Relaxed structures from a DFT study of Hf in place of Zr at the 180° domain wall on (100) in polar orthorhombic (Pca21) ZrO2

They can include metastable forms and reference structures, such as a clean host or a free molecule. Learned potentials proposed many of the starting structures, and made any amorphous part.

The defect with the wall at one place (HfO128Zr63), relaxed in r2SCAN+rVV10:
192
Lattice="5.0826 5.0604 0 -5.0826 5.0604 0 0.0006 -0.3005 42.2086" pbc="T T T"
O -1.276 3.91 0.134
O 3.807 3.91 0.133
O -3.856 6.159 0.486
O 1.226 6.159 0.486
Zr -0.19 2.448 1.164
Zr -0.19 7.508 1.164
Zr -2.693 4.805 1.468
Zr 2.389 4.805 1.468
O -1.04 5.909 2.122
O 4.042 5.909 2.122
O 1.114 3.436 2.494
O 1.114 8.497 2.494
O -1.438 3.465 2.764
O -1.438 8.525 2.764
O -3.515 5.841 3.203
O 1.568 5.841 3.203
Zr -0.181 4.809 3.802
Zr -0.181 9.87 3.803
Zr 2.371 2.42 4.107
Zr 2.371 7.48 4.107
O -0.929 1.407 4.703
O -0.93 6.468 4.704
O 1.106 3.783 5.149
O 1.106 8.844 5.149
O -1.435 3.787 5.395
O 3.648 3.787 5.395
O -3.454 6.462 5.867
O 1.628 6.462 5.867
Zr -0.177 2.416 6.441
Zr -0.177 7.476 6.441
Zr -2.715 4.783 6.752
Zr 2.368 4.783 6.752
O -0.904 5.787 7.321
O 4.179 5.787 7.32
O 1.112 3.407 7.799
O 1.112 8.467 7.799
O -1.431 3.406 8.033
O -1.431 8.467 8.033
O -3.449 5.782 8.512
O 1.634 5.781 8.512
Zr -0.169 4.763 9.081
Zr -0.169 9.824 9.081
Zr 2.369 2.401 9.393
Zr 2.368 7.461 9.393
O -0.916 1.374 9.966
O -0.916 6.434 9.966
O 1.107 3.755 10.438
O 1.107 8.815 10.437
O -1.43 3.749 10.686
O 3.652 3.749 10.686
O -3.467 6.427 11.129
O 1.616 6.427 11.129
Zr -0.172 2.368 11.726
Zr -0.171 7.429 11.726
Zr -2.723 4.76 12.031
Zr 2.36 4.76 12.031
O -0.971 5.787 12.639
O 4.111 5.788 12.639
O 1.111 3.394 13.065
O 1.111 8.455 13.065
O -1.425 3.374 13.34
O -1.425 8.434 13.34
O -3.581 5.829 13.709
O 1.501 5.829 13.709
Zr -0.143 4.722 14.372
Zr -0.142 9.782 14.372
Zr 2.366 2.353 14.663
Zr 2.366 7.413 14.664
O -1.319 6.052 15.358
O 3.764 6.052 15.359
O -3.823 3.788 15.696
O 1.26 3.788 15.696
O -1.263 3.573 15.971
O -1.263 8.634 15.971
O 1.312 1.309 16.308
O 1.313 6.37 16.308
Zr -2.371 5.009 17.003
Zr 2.712 5.008 17.004
Zr 0.138 2.64 17.296
Zr 0.138 7.701 17.296
O -1.508 1.535 17.957
O -1.508 6.596 17.956
O -3.661 3.989 18.328
O 1.421 3.989 18.328
O -1.115 3.97 18.599
O 3.968 3.97 18.6
O 0.963 1.576 19.031
O 0.963 6.637 19.031
Zr -2.364 2.603 19.635
Zr 2.719 2.603 19.635
Zr -4.916 4.994 19.943
Zr 0.166 4.993 19.942
O -1.627 5.992 20.534
O 3.455 5.991 20.534
O -3.656 3.611 20.985
O 1.426 3.611 20.984
O -1.11 3.605 21.223
O -1.111 8.665 21.223
O 0.902 0.923 21.708
O 0.902 5.984 21.706
Zr -2.372 4.959 22.273
Zr 2.709 4.959 22.273
Zr 0.162 2.601 22.589
Zr 0.163 7.662 22.586
O -1.655 1.591 23.145
O -1.654 6.653 23.142
O -3.654 3.959 23.643
O 1.428 3.958 23.64
O -1.114 3.961 23.855
O 3.969 3.961 23.855
O 0.877 1.583 24.36
O 0.879 6.644 24.355
Zr -2.374 2.58 24.908
Zr 2.709 2.579 24.906
Zr -4.913 4.941 25.229
Zr 0.166 4.95 25.23
O -1.675 5.931 25.765
O 3.416 5.934 25.771
O -3.661 3.556 26.291
O 1.428 3.57 26.282
O -1.111 3.564 26.487
O -1.106 8.616 26.49
O 0.88 0.872 26.999
O 0.872 5.944 26.999
Zr -2.373 4.928 27.543
Zr 2.706 4.928 27.538
Zr 0.168 2.569 27.861
Hf 0.165 7.637 27.867
O -1.658 1.561 28.403
O -1.647 6.625 28.395
O -3.65 3.924 28.912
O 1.436 3.931 28.92
O -1.109 3.928 29.122
O 3.98 3.925 29.113
O 0.886 1.553 29.629
O 0.871 6.623 29.624
Zr -2.372 2.549 30.171
Zr 2.717 2.55 30.173
Zr -4.908 4.913 30.496
Zr 0.174 4.914 30.495
O -1.664 5.906 31.037
O 3.42 5.904 31.035
O -3.647 3.533 31.551
O 1.436 3.532 31.551
O -1.104 3.534 31.756
O -1.104 8.593 31.754
O 0.883 0.838 32.266
O 0.886 5.901 32.263
Zr -2.37 4.894 32.81
Zr 2.713 4.894 32.81
Zr 0.174 2.536 33.132
Zr 0.174 7.596 33.133
O -1.651 1.526 33.677
O -1.651 6.586 33.678
O -3.644 3.897 34.186
O 1.438 3.898 34.186
O -1.107 3.893 34.4
O 3.976 3.893 34.399
O 0.894 1.52 34.894
O 0.894 6.58 34.893
Zr -2.365 2.517 35.452
Zr 2.717 2.517 35.452
Zr -4.901 4.88 35.766
Zr 0.182 4.88 35.766
O -1.633 5.892 36.331
O 3.45 5.891 36.33
O -3.643 3.507 36.816
O 1.44 3.507 36.816
O -1.101 3.513 37.053
O -1.101 8.574 37.052
O 0.928 0.826 37.505
O 0.928 5.886 37.504
Zr -2.367 4.877 38.097
Zr 2.716 4.877 38.096
Zr 0.186 2.489 38.404
Zr 0.186 7.549 38.404
O -1.567 1.459 38.998
O -1.567 6.519 38.998
O -3.64 3.835 39.443
O 1.443 3.835 39.443
O -1.109 3.862 39.709
O 3.974 3.862 39.709
O 1.043 1.391 40.083
O 1.042 6.451 40.083
Zr -2.385 2.493 40.737
Zr 2.697 2.493 40.737
Zr -4.888 4.849 41.041
Zr 0.194 4.849 41.041
O -1.223 1.138 41.717
O -1.223 6.198 41.717
O 1.281 3.387 42.071
O 1.281 8.448 42.071

The defect with the wall at one place (HfO128Zr63), relaxed in r2SCAN+rVV10:
192
Lattice="5.0826 5.0604 0 -5.0826 5.0604 0 0.0006 -0.3005 42.2086" pbc="T T T"
O -1.289 3.891 0.14
O 3.793 3.891 0.14
O -3.863 6.157 0.475
O 1.22 6.157 0.475
Zr -0.181 2.456 1.171
Zr -0.181 7.517 1.171
Zr -2.69 4.825 1.463
Zr 2.393 4.825 1.464
O -1.043 5.929 2.124
O 4.04 5.929 2.124
O 1.11 3.476 2.495
O 1.111 8.537 2.495
O -1.436 3.495 2.769
O -1.436 8.556 2.769
O -3.514 5.889 3.199
O 1.568 5.889 3.199
Zr -0.187 4.862 3.803
Zr 4.896 4.862 3.803
Zr 2.365 2.471 4.111
Zr 2.366 7.532 4.11
O -0.924 1.474 4.702
O -0.924 6.533 4.703
O 1.106 3.853 5.152
O 1.106 8.913 5.152
O -1.44 3.861 5.392
O 3.643 3.86 5.391
O -3.452 6.54 5.877
O 1.629 6.54 5.876
Zr -0.178 2.505 6.441
Zr -0.178 7.566 6.439
Zr -2.713 4.863 6.756
Zr 2.369 4.863 6.755
O -0.899 5.876 7.316
O 4.187 5.873 7.312
O 1.105 3.505 7.809
O 1.105 8.565 7.809
O -1.436 3.502 8.023
O -1.435 8.564 8.023
O -3.427 5.878 8.531
O 1.656 5.879 8.528
Zr -0.177 4.885 9.076
Zr 4.906 4.883 9.076
Zr 2.37 2.517 9.398
Zr 2.364 7.578 9.397
O -0.889 1.522 9.944
O -0.875 6.591 9.949
O 1.107 3.896 10.448
O -3.982 3.892 10.455
O -1.438 3.901 10.65
O 3.649 3.893 10.658
O -3.426 6.59 11.168
O 1.645 6.593 11.174
Zr -0.172 2.538 11.709
Hf -0.167 7.604 11.703
Zr -2.708 4.897 12.034
Zr 2.37 4.895 12.029
O -0.881 0.839 12.571
O -0.873 5.91 12.57
O 1.107 3.531 13.087
O 1.102 8.583 13.081
O -1.433 3.537 13.285
O -1.427 8.583 13.276
O -3.414 5.899 13.805
O 1.677 5.897 13.809
Zr -0.17 4.918 14.341
Zr 4.908 4.909 14.34
Zr 2.371 2.55 14.664
Zr 2.37 7.61 14.665
O -0.871 1.559 15.204
O -0.872 6.62 15.207
O -3.974 3.931 15.721
O 1.109 3.93 15.722
O -1.435 3.931 15.919
O 3.647 3.931 15.917
O 1.667 1.566 16.438
O 1.665 6.627 16.44
Zr -0.168 2.57 16.977
Zr -0.169 7.631 16.979
Zr -2.71 4.926 17.3
Zr 2.371 4.926 17.3
O -0.878 0.87 17.84
O -0.877 5.931 17.841
O 1.107 3.564 18.358
O 1.107 8.625 18.358
O -1.432 3.566 18.561
O 3.65 3.566 18.56
O -3.418 5.938 19.071
O 1.664 5.937 19.071
Zr -0.171 4.946 19.616
Zr 4.911 4.946 19.615
Zr -2.714 2.581 19.937
Zr 2.368 2.581 19.938
O -0.883 1.584 20.485
O -0.883 6.645 20.485
O -3.973 3.962 20.99
O 1.109 3.962 20.99
O -1.433 3.959 21.204
O 3.65 3.959 21.204
O 1.648 1.591 21.701
O 1.648 6.652 21.701
Zr -0.169 2.601 22.257
Zr -0.168 7.662 22.257
Zr -2.716 4.96 22.573
Zr 2.367 4.959 22.572
O -0.908 0.924 23.137
O -0.908 5.984 23.137
O 1.104 3.605 23.622
O 1.104 8.665 23.621
O -1.433 3.612 23.861
O 3.65 3.611 23.861
O -3.463 5.992 24.311
O 1.62 5.991 24.311
Zr -0.173 4.994 24.903
Zr 4.91 4.993 24.903
Zr -2.726 2.603 25.21
Zr 2.357 2.603 25.21
O -0.971 1.575 25.815
O -0.971 6.636 25.814
O -3.975 3.969 26.245
O 1.107 3.969 26.245
O -1.429 3.988 26.518
O 3.654 3.988 26.518
O 1.5 1.535 26.888
O 1.5 6.595 26.888
Zr -0.146 2.639 27.55
Zr -0.146 7.7 27.55
Zr -2.72 5.008 27.842
Zr 2.362 5.008 27.841
O -1.32 1.307 28.538
O -1.32 6.368 28.538
O 1.254 3.574 28.873
O 1.254 8.634 28.873
O -1.27 3.787 29.152
O 3.813 3.787 29.152
O -3.773 6.052 29.485
O 1.309 6.052 29.485
Zr -2.378 2.353 30.183
Zr -2.378 7.413 30.183
Zr -4.951 4.723 30.473
Zr 0.132 4.723 30.473
O -1.508 5.833 31.14
O 3.575 5.833 31.14
O 1.413 3.375 31.502
O 1.413 8.436 31.502
O -1.123 3.398 31.786
O -1.123 8.458 31.785
O -4.116 5.791 32.201
O 0.967 5.792 32.201
Zr -2.372 4.761 32.816
Zr 2.711 4.761 32.816
Zr 0.16 2.366 33.118
Zr 0.16 7.426 33.118
O -1.617 6.419 33.725
O 3.465 6.419 33.725
O -3.667 3.747 34.154
O 1.416 3.747 34.154
O -1.122 3.75 34.418
O 3.961 3.75 34.418
O 0.919 1.366 34.869
O 0.919 6.426 34.869
Zr -2.383 2.401 35.459
Zr -2.382 7.461 35.459
Zr -4.924 4.764 35.762
Zr 0.159 4.764 35.762
O -1.623 5.799 36.352
O 3.46 5.799 36.352
O -3.663 3.415 36.804
O 1.419 3.415 36.804
O -1.125 3.418 37.068
O -1.125 8.478 37.068
O 0.924 0.746 37.497
O 0.924 5.806 37.497
Zr -2.381 4.799 38.103
Zr 2.701 4.799 38.103
Zr 0.169 2.403 38.404
Zr 0.169 7.464 38.404
O -1.575 1.373 39.02
O -1.575 6.434 39.02
O -3.665 3.766 39.436
O 1.418 3.766 39.436
O -1.129 3.79 39.719
O 3.954 3.79 39.719
O 1.034 1.331 40.081
O 1.033 6.391 40.081
Zr -2.409 2.442 40.748
Zr 2.673 2.441 40.748
Zr -4.919 4.811 41.038
Zr 0.164 4.811 41.038
O -1.232 1.113 41.736
O -1.232 6.173 41.736
O 1.27 3.377 42.07
O 1.27 8.437 42.07

The defect with the wall at one place (HfO128Zr63), relaxed in r2SCAN+rVV10:
192
Lattice="5.0826 5.0604 0 -5.0826 5.0604 0 0.0006 -0.3005 42.2086" pbc="T T T"
O -1.278 3.909 0.134
O 3.805 3.909 0.134
O -3.857 6.158 0.488
O 1.225 6.158 0.488
Zr -0.192 2.446 1.165
Zr -0.192 7.506 1.165
Zr -2.695 4.803 1.469
Zr 2.387 4.803 1.469
O -1.042 5.906 2.123
O 4.04 5.906 2.123
O 1.111 3.434 2.495
O 1.111 8.494 2.495
O -1.441 3.462 2.764
O -1.441 8.523 2.764
O -3.517 5.838 3.205
O 1.566 5.838 3.205
Zr -0.183 4.807 3.803
Zr -0.183 9.868 3.803
Zr 2.368 2.418 4.109
Zr 2.368 7.478 4.109
O -0.932 1.405 4.704
O -0.932 6.466 4.704
O 1.103 3.781 5.15
O 1.104 8.842 5.15
O -1.437 3.785 5.396
O 3.646 3.785 5.396
O -3.456 6.46 5.869
O 1.626 6.46 5.869
Zr -0.179 2.414 6.443
Zr -0.179 7.475 6.443
Zr -2.717 4.781 6.754
Zr 2.366 4.781 6.754
O -0.906 5.785 7.322
O 4.177 5.785 7.322
O 1.11 3.405 7.8
O 1.11 8.466 7.801
O -1.434 3.405 8.035
O -1.434 8.465 8.035
O -3.451 5.78 8.514
O 1.632 5.78 8.514
Zr -0.171 4.762 9.082
Zr -0.171 9.822 9.082
Zr 2.366 2.4 9.395
Zr 2.366 7.46 9.395
O -0.918 1.372 9.968
O -0.918 6.433 9.968
O 1.104 3.753 10.44
O 1.104 8.814 10.44
O -1.433 3.748 10.688
O 3.65 3.748 10.688
O -3.469 6.425 11.131
O 1.614 6.425 11.131
Zr -0.174 2.367 11.728
Zr -0.174 7.427 11.729
Zr -2.725 4.759 12.034
Zr 2.358 4.758 12.034
O -0.973 5.786 12.641
O 4.109 5.786 12.641
O 1.109 3.393 13.067
O 1.109 8.453 13.068
O -1.427 3.372 13.343
O -1.428 8.433 13.343
O -3.584 5.828 13.712
O 1.499 5.828 13.711
Zr -0.145 4.721 14.375
Zr -0.145 9.781 14.375
Zr 2.364 2.352 14.667
Zr 2.364 7.412 14.667
O -1.321 6.051 15.361
O 3.762 6.051 15.361
O -3.825 3.788 15.7
O 1.257 3.787 15.699
O -1.266 3.572 15.974
O -1.266 8.633 15.974
O 1.31 1.307 16.312
O 1.309 6.368 16.31
Zr -2.371 5.008 17.006
Zr 2.709 5.008 17.006
Zr 0.136 2.639 17.3
Zr 0.137 7.701 17.299
O -1.513 1.536 17.958
O -1.51 6.596 17.958
O -3.661 3.988 18.335
O 1.42 3.987 18.331
O -1.116 3.968 18.603
O 3.967 3.969 18.603
O 0.959 1.575 19.034
O 0.962 6.636 19.03
Zr -2.365 2.602 19.639
Zr 2.717 2.601 19.637
Zr -4.914 4.987 19.946
Zr 0.165 4.997 19.945
O -1.637 5.982 20.528
O 3.455 5.985 20.533
O -3.663 3.6 20.996
O 1.426 3.615 20.986
O -1.111 3.602 21.224
O -1.107 8.654 21.229
O 0.905 0.923 21.707
O 0.897 5.994 21.707
Zr -2.37 4.96 22.274
Zr 2.708 4.961 22.268
Zr 0.165 2.601 22.585
Hf 0.163 7.667 22.592
O -1.647 1.587 23.143
O -1.635 6.652 23.136
O -3.654 3.952 23.633
O 1.432 3.958 23.639
O 3.977 3.956 23.846
O -1.112 3.959 23.853
O 0.876 6.649 24.347
O 0.89 1.579 24.353
Zr -2.372 2.579 24.901
Zr 2.716 2.58 24.901
Zr -4.911 4.945 25.223
Zr 0.171 4.947 25.223
O -1.664 5.937 25.768
O 3.417 5.935 25.765
O -3.651 3.566 26.278
O 1.432 3.565 26.278
O -1.107 3.563 26.481
O -1.107 8.623 26.48
O 0.877 0.869 26.997
O 0.88 5.932 26.994
Zr -2.372 4.924 27.538
Zr 2.711 4.924 27.537
Zr 0.169 2.569 27.86
Zr 0.169 7.63 27.86
O -1.664 1.564 28.399
O -1.663 6.624 28.4
O -3.647 3.93 28.918
O 1.435 3.93 28.918
O -1.108 3.929 29.118
O 3.975 3.929 29.117
O 0.875 1.557 29.633
O 0.875 6.617 29.632
Zr -2.369 2.549 30.174
Zr 2.714 2.549 30.174
Zr -4.909 4.912 30.497
Zr 0.173 4.911 30.497
O -1.665 5.904 31.038
O 3.418 5.904 31.038
O -3.648 3.531 31.553
O 1.434 3.531 31.553
O -1.105 3.532 31.756
O -1.105 8.592 31.755
O 0.883 0.837 32.268
O 0.883 5.897 32.268
Zr -2.37 4.893 32.812
Zr 2.712 4.893 32.812
Zr 0.173 2.534 33.134
Zr 0.173 7.595 33.133
O -1.653 1.525 33.679
O -1.653 6.586 33.679
O -3.645 3.896 34.188
O 1.437 3.897 34.188
O -1.108 3.892 34.4
O 3.975 3.892 34.4
O 0.892 1.52 34.896
O 0.892 6.58 34.896
Zr -2.366 2.516 35.453
Zr 2.716 2.516 35.453
Zr -4.902 4.879 35.768
Zr 0.18 4.879 35.768
O -1.635 5.891 36.332
O 3.448 5.891 36.332
O -3.644 3.507 36.818
O 1.439 3.507 36.818
O -1.102 3.513 37.053
O -1.102 8.573 37.053
O 0.926 0.825 37.507
O 0.926 5.885 37.507
Zr -2.368 4.877 38.098
Zr 2.715 4.877 38.098
Zr 0.185 2.489 38.406
Zr 0.185 7.549 38.406
O -1.569 1.459 38.999
O -1.569 6.519 38.999
O -3.641 3.835 39.445
O 1.442 3.835 39.445
O -1.11 3.862 39.71
O 3.973 3.862 39.71
O 1.041 1.391 40.086
O 1.041 6.452 40.086
Zr -2.387 2.493 40.738
Zr 2.696 2.493 40.738
Zr -4.89 4.849 41.043
Zr 0.193 4.849 41.043
O -1.226 1.137 41.718
O -1.226 6.197 41.718
O 1.279 3.386 42.073
O 1.279 8.446 42.073

The defect with the wall at one place (HfO128Zr63), relaxed in r2SCAN+rVV10:
192
Lattice="5.0826 5.0604 0 -5.0826 5.0604 0 0.0006 -0.3005 42.2086" pbc="T T T"
O -1.28 3.902 0.136
O 3.802 3.902 0.136
O -3.858 6.165 0.475
O 1.225 6.165 0.475
Zr -0.174 2.466 1.169
Zr -0.174 7.527 1.169
Zr -2.683 4.834 1.462
Zr 2.4 4.834 1.462
O -1.037 5.94 2.123
O 4.046 5.94 2.123
O 1.117 3.485 2.494
O 1.117 8.546 2.494
O -1.429 3.505 2.767
O -1.429 8.566 2.767
O -3.508 5.898 3.196
O 1.574 5.898 3.196
Zr -0.18 4.872 3.802
Zr 4.903 4.872 3.802
Zr 2.372 2.48 4.108
Zr 2.372 7.541 4.108
O -0.919 1.481 4.701
O -0.919 6.542 4.701
O 1.113 3.862 5.149
O 1.113 8.922 5.149
O -1.433 3.868 5.392
O 3.65 3.868 5.392
O -3.449 6.548 5.871
O 1.633 6.548 5.871
Zr -0.171 2.514 6.44
Zr -0.17 7.574 6.44
Zr -2.707 4.873 6.754
Zr 2.376 4.873 6.754
O -0.896 5.887 7.314
O 4.187 5.887 7.314
O 1.112 3.516 7.804
O 1.112 8.577 7.804
O -1.428 3.515 8.028
O -1.428 8.576 8.028
O -3.43 5.894 8.521
O 1.653 5.894 8.521
Zr -0.17 4.895 9.077
Zr 4.913 4.895 9.077
Zr 2.371 2.526 9.396
Zr 2.371 7.587 9.396
O -0.889 1.527 9.951
O -0.889 6.587 9.951
O -3.97 3.906 10.445
O 1.113 3.906 10.445
O -1.43 3.904 10.668
O 3.653 3.904 10.668
O -3.438 6.594 11.158
O 1.645 6.594 11.157
Zr -0.166 2.548 11.719
Zr -0.166 7.608 11.719
Zr -2.712 4.907 12.033
Zr 2.37 4.907 12.033
O -0.909 0.873 12.601
O -0.909 5.933 12.601
O 1.108 3.553 13.08
O 1.108 8.613 13.081
O -1.429 3.559 13.323
O 3.654 3.559 13.323
O -3.462 5.94 13.771
O 1.621 5.94 13.77
Zr -0.17 4.941 14.365
Zr 4.912 4.941 14.365
Zr 2.36 2.55 14.671
Zr 2.36 7.61 14.671
O -0.969 1.522 15.276
O -0.969 6.583 15.277
O -3.973 3.916 15.707
O 1.11 3.915 15.706
O -1.426 3.935 15.979
O 3.657 3.935 15.979
O 1.503 1.481 16.348
O 1.501 6.541 16.347
Zr -0.143 2.586 17.012
Zr -0.143 7.646 17.011
Zr -2.718 4.955 17.303
Zr 2.365 4.955 17.302
O -1.323 1.258 17.996
O -1.321 6.317 17.997
O 1.259 3.521 18.336
O 1.26 8.58 18.339
O -1.265 3.734 18.608
O 3.818 3.734 18.61
O -3.779 6.001 18.943
O 1.308 6.002 18.944
Zr -2.373 2.3 19.642
Zr -2.375 7.36 19.64
Zr 0.134 4.674 19.934
Zr 0.139 9.723 19.936
O -1.524 5.762 20.584
O 3.569 5.765 20.59
O 1.42 3.326 20.966
O 1.414 8.371 20.975
O -1.117 3.335 21.236
O -1.113 8.387 21.241
O -4.12 5.734 21.664
O 0.951 5.743 21.669
Zr -2.361 4.708 22.271
Zr 2.714 4.708 22.265
Zr 0.167 2.316 22.576
Hf 0.166 7.385 22.584
O -1.611 6.379 23.16
O 3.459 6.375 23.168
O -3.657 3.693 23.613
O 1.428 3.698 23.62
O -1.11 3.703 23.857
O -1.103 8.759 23.85
O 0.912 1.321 24.336
O 0.898 6.391 24.332
Zr -2.374 2.349 24.902
Zr -2.368 7.41 24.902
Zr 0.165 4.71 25.217
Zr 0.165 9.768 25.217
O -1.652 5.718 25.774
O 3.43 5.716 25.772
O 1.429 3.35 26.27
O 1.429 8.412 26.27
O -1.113 3.348 26.485
O -1.113 8.407 26.484
O -4.204 5.725 26.989
O 0.881 5.727 26.987
Zr -2.372 4.728 27.537
Zr 2.711 4.728 27.537
Zr 0.168 2.364 27.858
Zr 0.168 7.424 27.859
O -1.666 6.43 28.404
O 3.416 6.43 28.403
O -3.655 3.743 28.913
O 1.428 3.743 28.912
O -1.111 3.744 29.118
O -1.111 8.804 29.118
O 0.877 1.377 29.631
O 0.877 6.437 29.631
Zr -2.376 2.383 30.174
Zr -2.376 7.444 30.174
Zr -4.917 4.74 30.496
Zr 0.165 4.739 30.496
O -1.664 5.746 31.039
O 3.418 5.746 31.038
O 1.431 3.379 31.552
O 1.431 8.439 31.552
O -1.113 3.38 31.758
O -1.113 8.441 31.758
O 0.875 0.693 32.266
O 0.875 5.753 32.266
Zr -2.374 4.76 32.812
Zr 2.709 4.76 32.812
Zr 0.169 2.395 33.134
Zr 0.169 7.455 33.134
O -1.661 6.458 33.681
O 3.421 6.458 33.681
O -3.655 3.775 34.185
O 1.428 3.776 34.185
O -1.113 3.772 34.401
O 3.97 3.772 34.401
O 0.89 1.405 34.896
O 0.89 6.465 34.896
Zr -2.377 2.416 35.454
Zr -2.377 7.476 35.454
Zr -4.913 4.773 35.769
Zr 0.17 4.774 35.769
O -1.637 5.798 36.334
O 3.445 5.798 36.334
O -3.65 3.418 36.818
O 1.432 3.419 36.818
O -1.114 3.425 37.057
O -1.114 8.486 37.057
O 0.916 0.745 37.507
O 0.916 5.805 37.507
Zr -2.373 4.807 38.099
Zr 2.709 4.807 38.099
Zr 0.179 2.417 38.407
Zr 0.179 7.477 38.407
O -1.577 1.39 39.01
O -1.577 6.451 39.01
O -3.654 3.783 39.441
O 1.428 3.783 39.441
O -1.118 3.803 39.713
O 3.965 3.803 39.713
O 1.035 1.349 40.085
O 1.035 6.409 40.085
Zr -2.401 2.454 40.745
Zr 2.681 2.454 40.745
Zr -4.91 4.822 41.039
Zr 0.173 4.822 41.039
O -1.226 1.122 41.732
O -1.226 6.183 41.732
O 1.28 3.386 42.071
O 1.279 8.446 42.071

The defect with the wall at one place (HfO128Zr63), relaxed in r2SCAN+rVV10:
192
Lattice="5.0826 5.0604 0 -5.0826 5.0604 0 0.0006 -0.3005 42.2086" pbc="T T T"
O -1.28 3.907 0.134
O 3.803 3.907 0.134
O -3.859 6.155 0.49
O 1.224 6.155 0.49
Zr -0.195 2.443 1.165
Zr -0.195 7.503 1.165
Zr -2.698 4.799 1.471
Zr 2.385 4.799 1.471
O -1.042 5.901 2.122
O 4.04 5.901 2.122
O 1.108 3.43 2.498
O 1.108 8.49 2.498
O -1.444 3.457 2.762
O -1.444 8.517 2.762
O -3.516 5.832 3.208
O 1.566 5.832 3.208
Zr -0.187 4.803 3.802
Zr -0.187 9.863 3.802
Zr 2.365 2.415 4.11
Zr 2.365 7.475 4.11
O -0.929 1.406 4.7
O -0.929 6.466 4.7
O 1.099 3.779 5.154
O 1.099 8.839 5.154
O -1.442 3.784 5.39
O 3.641 3.784 5.39
O -3.451 6.46 5.874
O 1.631 6.46 5.874
Zr -0.183 2.411 6.44
Zr -0.183 7.472 6.44
Zr -2.72 4.775 6.754
Zr 2.363 4.775 6.754
O -0.897 5.772 7.311
O 4.186 5.772 7.311
O 1.105 3.398 7.806
O 1.104 8.459 7.806
O -1.44 3.395 8.021
O -1.44 8.456 8.021
O -3.436 5.766 8.525
O 1.647 5.766 8.525
Zr -0.176 4.756 9.074
Zr -0.176 9.817 9.074
Zr 2.366 2.397 9.395
Zr 2.366 7.458 9.395
O -0.891 1.389 9.941
O -0.891 6.45 9.941
O 1.101 3.757 10.449
O 1.101 8.818 10.449
O -1.438 3.757 10.659
O 3.645 3.757 10.659
O -3.429 6.443 11.164
O 1.653 6.443 11.164
Zr -0.178 2.377 11.712
Zr -0.178 7.437 11.712
Zr -2.72 4.743 12.033
Zr 2.363 4.743 12.033
O -0.891 5.74 12.581
O 4.192 5.74 12.582
O 1.104 3.362 13.083
O 1.104 8.422 13.084
O -1.438 3.364 13.3
O -1.438 8.425 13.3
O -3.442 5.732 13.795
O 1.641 5.732 13.795
Zr -0.174 4.721 14.353
Zr -0.174 9.781 14.353
Zr 2.362 2.363 14.668
Zr 2.362 7.423 14.668
O -0.914 1.338 15.232
O -0.913 6.399 15.232
O 1.099 3.717 15.716
O 1.099 8.778 15.717
O -1.438 3.71 15.955
O 3.645 3.71 15.955
O -3.466 6.39 16.405
O 1.616 6.391 16.406
Zr -0.178 2.327 16.998
Zr -0.178 7.388 16.997
Zr -2.73 4.719 17.305
Zr 2.353 4.72 17.305
O -0.973 5.742 17.904
O 4.109 5.742 17.906
O 1.104 3.352 18.339
O 1.103 8.412 18.343
O -1.434 3.33 18.611
O -1.433 8.393 18.611
O -3.59 5.788 18.981
O 1.496 5.789 18.983
Zr -0.147 4.679 19.641
Zr -0.147 9.739 19.644
Zr 2.361 2.314 19.935
Zr 2.354 7.376 19.94
O -1.335 6.001 20.615
O 3.75 6.005 20.625
O -3.829 3.752 20.979
O 1.262 3.755 20.969
O -1.264 3.531 21.242
O -1.257 8.583 21.249
O 1.307 1.273 21.58
O 1.297 6.339 21.589
Zr -2.362 4.98 22.273
Zr 2.712 4.976 22.267
Zr 0.142 2.61 22.569
Hf 0.148 7.685 22.578
O -1.505 1.501 23.225
O -1.491 6.567 23.214
O -3.656 3.957 23.596
O 1.427 3.96 23.601
O -1.11 3.938 23.869
O 3.98 3.935 23.863
O 0.973 1.544 24.299
O 0.958 6.618 24.297
Zr -2.359 2.571 24.903
Zr 2.728 2.571 24.9
Zr -4.909 4.963 25.21
Zr 0.174 4.965 25.208
O -1.623 5.959 25.799
O 3.46 5.958 25.799
O -3.65 3.581 26.253
O 1.434 3.579 26.251
O -1.104 3.573 26.491
O -1.103 8.633 26.489
O 0.908 0.892 26.974
O 0.91 5.953 26.972
Zr -2.366 4.928 27.54
Zr 2.716 4.927 27.539
Zr 0.17 2.57 27.854
Zr 0.17 7.63 27.855
O -1.646 1.558 28.41
O -1.645 6.619 28.411
O -3.648 3.927 28.908
O 1.434 3.927 28.907
O -1.108 3.929 29.124
O 3.975 3.928 29.123
O 0.887 1.551 29.625
O 0.887 6.611 29.625
Zr -2.366 2.547 30.175
Zr 2.716 2.548 30.175
Zr -4.908 4.913 30.496
Zr 0.174 4.913 30.496
O -1.657 5.908 31.043
O 3.426 5.908 31.043
O -3.648 3.533 31.549
O 1.435 3.533 31.549
O -1.104 3.533 31.759
O -1.105 8.594 31.759
O 0.888 0.84 32.266
O 0.888 5.901 32.266
Zr -2.369 4.893 32.813
Zr 2.713 4.893 32.813
Zr 0.173 2.534 33.134
Zr 0.173 7.595 33.134
O -1.65 1.524 33.682
O -1.65 6.584 33.682
O -3.646 3.895 34.187
O 1.437 3.895 34.187
O -1.108 3.892 34.403
O 3.975 3.892 34.403
O 0.893 1.518 34.897
O 0.893 6.578 34.897
Zr -2.366 2.515 35.455
Zr 2.717 2.515 35.455
Zr -4.902 4.879 35.769
Zr 0.18 4.879 35.769
O -1.634 5.891 36.334
O 3.448 5.891 36.334
O -3.644 3.506 36.819
O 1.439 3.506 36.819
O -1.102 3.512 37.055
O -1.102 8.572 37.055
O 0.926 0.824 37.508
O 0.926 5.885 37.508
Zr -2.368 4.876 38.099
Zr 2.714 4.876 38.099
Zr 0.184 2.487 38.407
Zr 0.184 7.548 38.407
O -1.569 1.458 39.001
O -1.569 6.518 39.001
O -3.642 3.833 39.447
O 1.441 3.833 39.447
O -1.111 3.861 39.711
O 3.972 3.86 39.711
O 1.04 1.389 40.087
O 1.039 6.45 40.087
Zr -2.388 2.491 40.739
Zr 2.695 2.492 40.739
Zr -4.891 4.847 41.045
Zr 0.192 4.847 41.045
O -1.227 1.135 41.719
O -1.227 6.195 41.719
O 1.277 3.383 42.075
O 1.277 8.443 42.075
